Relaxed crystal structures

Se (R-3), relaxed in r2SCAN+D3:
{"group": "R-3", "cell": {"a": 11.264, "c": 4.487}, "sites": [["Se", "18f", 0.0403, 0.2043, 0.1195]]}

Se (P3121), relaxed in r2SCAN+D3:
{"group": "P3_121", "cell": {"a": 4.328, "c": 5.02}, "sites": [["Se", "3a", 0.2263, 0, "1/3"]]}

Se (Pm-3m), relaxed in r2SCAN+D3:
{"group": "Pm-3m", "cell": {"a": 2.798}, "sites": [["Se", "1a", 0, 0, 0]]}

Se (P-3m1), relaxed in r2SCAN+D3:
{"group": "P-3m1", "cell": {"a": 3.719, "c": 5.97}, "sites": [["Se", "1a", 0, 0, 0], ["Se", "2d", "1/3", "2/3", 0.2625]]}

Se (C2/c), relaxed in r2SCAN+D3:
{"group": "C2/c", "cell": {"a": 12.884, "b": 4.044, "c": 6.662, "beta": 121.92}, "sites": [["Se", "4e", 0, 0.1704, 0.25], ["Se", "8f", 0.1444, 0.183, 0.0657]]}

Se (C2/m), relaxed in r2SCAN+D3:
{"group": "C2/m", "cell": {"a": 8.236, "b": 3.715, "c": 5.038, "beta": 92.96}, "sites": [["Se", "2a", 0, 0, 0], ["Se", "4i", 0.3961, 0, 0.33]]}

Se (P3121), relaxed in r2SCAN+D3:
{"group": "P3_121", "cell": {"a": 3.838, "c": 5.213}, "sites": [["Se", "3a", 0.3694, 0, "1/3"]]}
